Relaxed structures: AuSn with Pt on 5 of 10 Au sites

The cell and atoms relaxed within their starting symmetry. The learned potential PET-MAD chose the sites of any additives.

The crystal (AuPtSn2), relaxed in r2SCAN:
{"group": "P-3m1", "cell": {"a": 4.228, "c": 5.551}, "sites": [["Au", "1a", 0, 0, 0], ["Pt", "1b", 0, 0, 0.5], ["Sn", "2d", "1/3", "2/3", 0.2713]]}
